Relaxed surfaces of SnSSe (R3m)

Miller indices refer to the conventional cell with roughly a = 3.7 Å, c = 17.5 Å. A slab's termination, or an adsorbate's site, needn't be the most stable one. Unless it was free, the lattice is the bulk crystal's, which may come from another functional.

A (0001) slab (3 S, 3 Se and 3 Sn atoms), relaxed in r2SCAN+rVV10 with the first 3 atoms held:
9
Lattice="3.7436 0 0 -1.8718 3.2421 0 0 0 29.6734" pbc="T T F"
S 0 2.161 13.319
Sn 1.872 1.081 14.765
Se 0 0 16.355
S 0 0 7.136
Sn 0 2.161 8.577
Se 1.872 1.081 10.171
S 1.872 1.081 19.505
Sn 0 0 20.947
Se 0 2.161 22.54

A (1 0 -1 10) slab (10 S, 10 Se and 10 Sn atoms), relaxed in r2SCAN+rVV10 with the first 14 atoms held:
30
Lattice="3.7436 0 0 0 12.4485 0 0 0 30.3254" pbc="T T F"
S 0 9.178 11.921
Se 1.872 2.927 11.968
Sn 0 1.2 12.811
S 1.872 11.992 13.53
Se 0 5.742 13.577
Sn 1.872 4.014 14.421
S 0 2.358 15.14
Se 1.872 8.556 15.186
Sn 0 6.829 16.03
S 1.872 5.173 16.749
Se 0 11.371 16.795
Sn 1.872 9.643 17.639
Se 1.872 1.737 18.404
S 0 7.987 18.358
Se 0 6.67 7.251
Sn 1.872 5.05 8.423
S 0 3.453 8.691
Se 1.872 9.694 8.726
Sn 0 8.006 9.608
Se 0 0.089 10.342
S 1.872 6.424 10.514
Sn 1.872 10.831 11.209
Sn 0 0.001 19.257
Se 0 4.578 19.947
S 1.872 10.789 19.964
Sn 1.872 2.818 20.852
S 0 1.16 21.559
Sn 0 5.658 22.316
Se 1.872 7.422 22.412
S 1.872 3.954 23.129

A (01-18) slab (9 S, 9 Se and 9 Sn atoms), relaxed in r2SCAN+rVV10 with the first 15 atoms held:
27
Lattice="3.7436 0 0 0 10.6265 0 0 0 33.0875" pbc="T T F"
Sn 1.872 8.075 12.715
Se 1.872 0.132 12.752
S 1.872 5.476 12.795
Sn 0 5.438 14.6
Se 0 8.12 14.637
S 0 2.838 14.68
Sn 1.872 2.8 16.485
Se 1.872 5.483 16.522
S 1.872 0.201 16.565
Sn 0 0.162 18.37
Se 0 2.845 18.407
S 0 8.189 18.451
Se 1.872 0.207 20.292
S 1.872 5.552 20.336
Sn 1.872 8.151 20.255
S 0 2.819 7.129
Sn 1.872 2.392 8.677
S 1.872 10.529 9.025
Se 0 2.755 10.66
Sn 0 0.065 10.828
S 0 8.085 10.932
S 0 2.932 21.985
Sn 0 5.473 22.122
Se 0 8.155 22.21
Sn 1.872 2.761 23.846
Se 1.872 5.374 24.104
Se 0 1.742 25.289
